Relaxed surfaces of Th5FePd14 (C2/m)

Miller indices refer to the conventional cell with roughly a = 10.2 Å, b = 5.9 Å, c = 12.6 Å, beta = 105.7°. A slab's termination, or an adsorbate's site, needn't be the most stable one. Unless it was free, the lattice is the bulk crystal's, which may come from another functional.

A (001) slab (1 Fe, 14 Pd and 5 Th atoms, net moment 2.3 μB), relaxed in r2SCAN:
20
Lattice="5.9051 0 0 -2.9525 5.1058 0 0 0 25.4407" pbc="T T F"
Th 2.953 5.004 7.834
Pd 1.472 2.442 7.893
Pd 4.434 2.442 7.893
Pd 0 4.996 7.883
Th 0 3.301 10.191
Pd 1.558 0.788 10.311
Pd 4.347 0.788 10.311
Pd 2.953 3.275 10.279
Th 0 0 12.72
Fe 2.953 0 12.72
Pd -1.476 2.553 12.72
Pd 1.476 2.553 12.72
Pd -1.394 4.318 15.13
Pd 1.394 4.318 15.13
Pd 0 1.83 15.162
Th 2.953 1.805 15.25
Pd -1.481 2.664 17.548
Pd 1.481 2.664 17.548
Th 0 0.101 17.607
Pd 2.953 0.11 17.558

A (100) slab (3 Fe, 42 Pd and 15 Th atoms, net moment 5.8 μB), relaxed in r2SCAN:
60
Lattice="5.9051 0 0 0 12.6662 0 0 0 30.372" pbc="T T F"
Pd 5.84 11.443 8.404
Pd 4.513 8.997 8.784
Pd 1.442 9.057 8.808
Th 2.98 6.6 8.921
Pd 0.046 6.521 9.078
Th 0.037 1.505 9.176
Pd 1.51 4.069 9.19
Pd 4.485 4.068 9.188
Pd 2.992 1.624 9.334
Th 3.023 11.277 10.057
Fe 0.134 11.425 10.788
Th 0.05 8.489 11.218
Pd 3.008 8.438 11.343
Th 3.007 3.369 11.543
Pd 1.54 5.929 11.474
Pd 4.462 5.927 11.471
Pd 0.052 3.375 11.599
Pd 1.47 0.822 11.707
Pd 4.548 0.804 11.698
Pd 1.609 10.577 12.738
Pd 4.429 10.586 12.74
Pd 1.634 7.818 13.73
Pd 4.385 7.822 13.733
Pd 3.005 5.202 13.92
Th 0.051 5.292 13.92
Pd 0.054 0.109 14.022
Pd 1.53 2.676 14.038
Pd 4.481 2.674 14.037
Th 3.005 0.078 14.138
Th 0.062 9.918 15.186
Fe 3.009 9.918 15.186
Th 3.005 7.091 16.234
Pd 1.53 4.493 16.334
Pd 4.481 4.495 16.335
Pd 0.054 7.06 16.35
Th 0.051 1.877 16.452
Pd 3.005 1.967 16.452
Pd 1.634 12.017 16.642
Pd 4.385 12.013 16.639
Pd 4.429 9.25 17.632
Pd 1.609 9.258 17.634
Pd 1.47 6.347 18.665
Pd 4.548 6.365 18.674
Pd 0.052 3.794 18.773
Th 3.007 3.8 18.83
Pd 1.54 1.24 18.898
Pd 4.462 1.242 18.901
Pd 3.008 11.397 19.03
Th 0.05 11.347 19.154
Fe 0.134 8.41 19.584
Th 3.023 8.559 20.315
Pd 2.992 5.545 21.038
Pd 1.51 3.1 21.182
Pd 4.485 3.101 21.184
Th 0.037 5.664 21.196
Pd 0.046 0.648 21.294
Th 2.98 0.569 21.451
Pd 1.442 10.778 21.564
Pd 4.513 10.838 21.588
Pd 5.84 8.392 21.968

A (11-1) slab (3 Fe, 42 Pd and 15 Th atoms, net moment 6.4 μB), relaxed in r2SCAN with the first 20 atoms held:
60
Lattice="5.898 0 0 0.0095 12.6651 0 0 0 29.474" pbc="T T F"
Fe 1.473 10.603 12.734
Pd 4.422 10.603 12.734
Pd 1.534 7.821 13.651
Pd 4.328 7.78 13.66
Pd 2.937 5.196 13.878
Th 5.891 5.267 13.896
Pd 0.02 0.078 14.121
Pd 1.472 2.667 14.058
Pd 4.416 2.657 14.058
Th 2.946 0.045 14.211
Pd 2.944 9.916 15.196
Th 5.893 9.916 15.196
Th 2.933 7.123 16.18
Pd 1.463 4.51 16.333
Pd 4.407 4.501 16.333
Pd 5.859 7.09 16.27
Th 5.886 1.9 16.495
Pd 2.942 1.972 16.513
Pd 4.355 12.012 16.74
Pd 1.56 12.052 16.731
Fe 4.704 11.648 7.944
Pd 1.51 12.006 8
Pd 1.381 9.146 8.789
Pd 4.43 9.14 8.798
Pd 3.114 1.533 8.926
Th 2.93 6.671 8.926
Th 0.087 1.515 9.133
Pd 5.889 6.543 9.056
Pd 1.515 4.068 9.171
Pd 4.462 4.067 9.188
Th 2.907 11.335 10.305
Pd 5.864 11.358 10.333
Th 5.882 8.469 11.176
Pd 1.489 5.871 11.435
Pd 4.395 5.881 11.435
Pd 2.913 8.438 11.353
Th 2.966 3.24 11.461
Pd 0.021 3.325 11.593
Pd 1.376 0.735 11.829
Pd 4.526 0.779 11.793
Pd 1.488 9.227 17.688
Fe 4.377 9.221 17.682
Pd 1.366 6.455 18.637
Pd 4.465 6.493 18.616
Th 2.934 3.88 18.831
Pd 5.879 3.869 18.774
Pd 1.489 1.282 18.945
Pd 4.4 1.291 18.944
Pd 2.977 11.375 19.042
Th 0.014 11.375 19.181
Pd 5.847 8.507 20.108
Th 2.914 8.584 20.259
Pd 2.92 5.602 21.057
Th 5.869 5.714 21.095
Pd 1.45 3.155 21.172
Pd 4.42 3.162 21.175
Pd 5.885 0.693 21.32
Th 2.941 0.562 21.448
Pd 4.478 10.782 21.549
Pd 1.4 10.78 21.565

A (110) slab (3 Fe, 42 Pd and 15 Th atoms, net moment 6.7 μB), relaxed in r2SCAN with the first 20 atoms held:
60
Lattice="5.898 0 0 2.9514 12.3175 0 0 0 29.6318" pbc="T T F"
Pd 1.472 5.926 12.873
Pd 4.416 5.917 12.876
Th 2.933 10.859 13.036
Pd 5.859 10.864 13.132
Fe 1.464 1.062 13.548
Pd 4.413 1.062 13.548
Pd 5.918 3.578 13.965
Th 2.946 3.584 14.061
Pd 4.407 8.516 14.224
Pd 7.361 8.525 14.221
Th 5.886 6.198 15.412
Pd 2.942 6.27 15.4
Pd 4.476 11.196 15.501
Pd 7.27 11.162 15.526
Pd 2.935 1.417 16.08
Th 5.884 1.417 16.08
Pd 1.551 3.988 16.634
Pd 4.345 3.955 16.658
Th 2.935 8.953 16.747
Pd 5.879 8.881 16.759
Pd 1.534 5.162 7.969
Pd 4.48 5.171 7.983
Th 5.812 9.972 8.038
Pd 2.925 10.116 8.243
Fe 4.624 0.147 8.518
Pd 1.573 0.25 8.527
Pd 3.105 2.677 8.523
Th 5.985 2.929 8.806
Pd 4.4 7.805 9.146
Pd 7.337 7.82 9.133
Th 2.969 5.387 10.299
Pd 5.922 5.535 10.381
Pd 4.371 10.476 10.537
Pd 7.374 10.507 10.499
Th 2.94 0.81 10.94
Pd 5.898 0.758 10.99
Pd 1.379 3.232 11.612
Pd 4.554 3.257 11.572
Th 5.891 8.211 11.619
Pd 2.934 8.163 11.717
Pd 4.39 6.645 17.966
Pd 7.388 6.64 17.966
Th 5.851 11.553 18.134
Pd 2.886 11.581 18.18
Pd 1.507 1.805 18.581
Fe 4.372 1.793 18.622
Pd 2.964 4.304 19.036
Th 5.904 4.359 19.138
Pd 4.413 9.224 19.27
Pd 7.316 9.211 19.263
Pd 5.868 7.09 20.493
Pd 4.318 11.96 20.58
Pd 7.358 11.979 20.557
Th 2.925 6.98 20.689
Pd 5.805 2.094 20.967
Th 2.881 2.143 21.177
Pd 1.378 4.677 21.57
Pd 4.457 4.67 21.555
Pd 2.897 9.781 21.562
Th 5.864 9.748 21.748
